Relaxed crystal structures

Zr9Pt11 (I4/m), relaxed in r2SCAN:
{"group": "I4/m", "cell": {"a": 10.433, "c": 6.813}, "sites": [["Zr", "2a", 0, 0, 0], ["Zr", "8h", 0.0951, 0.3076, 0], ["Zr", "8h", 0.2492, 0.5819, 0], ["Pt", "2b", 0, 0, 0.5], ["Pt", "4d", 0, 0.5, 0.25], ["Pt", "16i", 0.115, 0.7708, 0.2086]]}

ScZrPt2 (Fm-3m), relaxed in r2SCAN:
{"group": "Fm-3m", "cell": {"a": 6.634}, "sites": [["Zr", "4a", 0, 0, 0], ["Sc", "4b", 0.5, 0.5, 0.5], ["Pt", "8c", 0.25, 0.25, 0.25]]}

MgZrPt2 (Fm-3m), relaxed in r2SCAN:
{"group": "Fm-3m", "cell": {"a": 6.518}, "sites": [["Zr", "4a", 0, 0, 0], ["Mg", "4b", 0.5, 0.5, 0.5], ["Pt", "8c", 0.25, 0.25, 0.25]]}

Sc2Zr2OsPt3 (Pn-3m), relaxed in r2SCAN:
{"group": "Pn-3m", "origin": 2, "cell": {"a": 6.591}, "sites": [["Zr", "4b", 0, 0, 0], ["Sc", "4c", 0.5, 0.5, 0.5], ["Os", "2a", 0.25, 0.25, 0.25], ["Pt", "6d", 0.25, 0.75, 0.75]]}

ZrPt (Cmcm), relaxed in PBEsol:
{"group": "Cmcm", "cell": {"a": 3.396, "b": 10.304, "c": 4.273}, "sites": [["Zr", "4c", 0, 0.1416, 0.25], ["Pt", "4c", 0, 0.4086, 0.25]]}

LiZrPt2 (Fm-3m), relaxed in r2SCAN:
{"group": "Fm-3m", "cell": {"a": 6.386}, "sites": [["Zr", "4a", 0, 0, 0], ["Li", "4b", 0.5, 0.5, 0.5], ["Pt", "8c", 0.25, 0.25, 0.25]]}

Sc2Zr2Pt3Cu (Pn-3m), relaxed in r2SCAN:
{"group": "Pn-3m", "origin": 2, "cell": {"a": 6.601}, "sites": [["Zr", "4b", 0, 0, 0], ["Sc", "4c", 0.5, 0.5, 0.5], ["Cu", "2a", 0.25, 0.25, 0.25], ["Pt", "6d", 0.25, 0.75, 0.75]]}

Sc4Zr4Pt7Cu (P-43m), relaxed in r2SCAN:
{"group": "P-43m", "cell": {"a": 6.617}, "sites": [["Cu", "1a", 0, 0, 0], ["Pt", "1b", 0.5, 0.5, 0.5], ["Pt", "3c", 0, 0.5, 0.5], ["Pt", "3d", 0.5, 0, 0], ["Zr", "4e", 0.2491, 0.2491, 0.2491], ["Sc", "4e", 0.7506, 0.7506, 0.7506]]}

Sc4Zr4Pt7Cu (P4/mmm), no spin, relaxed in r2SCAN:
{"group": "P4/mmm", "cell": {"a": 4.687, "c": 13.254}, "sites": [["Cu", "1a", 0, 0, 0], ["Pt", "1c", 0.5, 0.5, 0], ["Pt", "2g", 0, 0, 0.2307], ["Pt", "2h", 0.5, 0.5, 0.2649], ["Pt", "1b", 0, 0, 0.5], ["Pt", "1d", 0.5, 0.5, 0.5], ["Zr", "4i", 0, 0.5, 0.1255], ["Sc", "4i", 0, 0.5, 0.3781]]}

Sc4Zr4Pt7Cu (P4/mmm), relaxed in PBEsol:
{"group": "P4/mmm", "cell": {"a": 4.646, "c": 13.128}, "sites": [["Cu", "1a", 0, 0, 0], ["Pt", "1c", 0.5, 0.5, 0], ["Pt", "2g", 0, 0, 0.2351], ["Pt", "2h", 0.5, 0.5, 0.2636], ["Pt", "1b", 0, 0, 0.5], ["Pt", "1d", 0.5, 0.5, 0.5], ["Zr", "4i", 0, 0.5, 0.1254], ["Sc", "4i", 0, 0.5, 0.3779]]}

ScZrPt2 (P-3m1), relaxed in PBEsol:
{"group": "P-3m1", "cell": {"a": 4.621, "c": 11.598}, "sites": [["Sc", "1a", 0, 0, 0], ["Sc", "2d", "1/3", "2/3", 0.3418], ["Zr", "1b", 0, 0, 0.5], ["Zr", "2d", "1/3", "2/3", 0.8425], ["Pt", "2c", 0, 0, 0.2496], ["Pt", "2d", "1/3", "2/3", 0.1081], ["Pt", "2d", "1/3", "2/3", 0.6067]]}

Sc4Zr4Pt7Cu (P4/mmm), no spin, relaxed in r2SCAN:
{"group": "P4/mmm", "cell": {"a": 3.292, "c": 26.59}, "sites": [["Cu", "1a", 0, 0, 0], ["Pt", "2g", 0, 0, 0.1211], ["Pt", "2g", 0, 0, 0.2464], ["Pt", "2g", 0, 0, 0.3772], ["Pt", "1b", 0, 0, 0.5], ["Zr", "2h", 0.5, 0.5, 0.0603], ["Sc", "2h", 0.5, 0.5, 0.1854], ["Zr", "2h", 0.5, 0.5, 0.3118], ["Sc", "2h", 0.5, 0.5, 0.4388]]}

Sc3MgZr4Pt8 (Pm-3m), relaxed in PBEsol:
{"group": "Pm-3m", "cell": {"a": 6.561}, "sites": [["Mg", "1a", 0, 0, 0], ["Sc", "3c", 0, 0.5, 0.5], ["Zr", "1b", 0.5, 0.5, 0.5], ["Zr", "3d", 0.5, 0, 0], ["Pt", "8g", 0.2511, 0.2511, 0.2511]]}

Sc4Zr4Pt7Cu (P-43m), relaxed in PBEsol:
{"group": "P-43m", "cell": {"a": 6.562}, "sites": [["Cu", "1a", 0, 0, 0], ["Pt", "1b", 0.5, 0.5, 0.5], ["Pt", "3c", 0, 0.5, 0.5], ["Pt", "3d", 0.5, 0, 0], ["Zr", "4e", 0.2491, 0.2491, 0.2491], ["Sc", "4e", 0.7506, 0.7506, 0.7506]]}

Sc4Zr4Pt7Cu (Cmmm), no spin, relaxed in r2SCAN:
{"group": "Cmmm", "cell": {"a": 9.449, "b": 9.411, "c": 6.518}, "sites": [["Cu", "2a", 0, 0, 0], ["Pt", "2b", 0.5, 0, 0], ["Pt", "2c", 0.5, 0, 0.5], ["Pt", "2d", 0, 0, 0.5], ["Pt", "4e", 0.25, 0.25, 0], ["Pt", "4f", 0.25, 0.25, 0.5], ["Zr", "8o", 0.249, 0, 0.2489], ["Sc", "8n", 0, 0.2494, 0.2497]]}
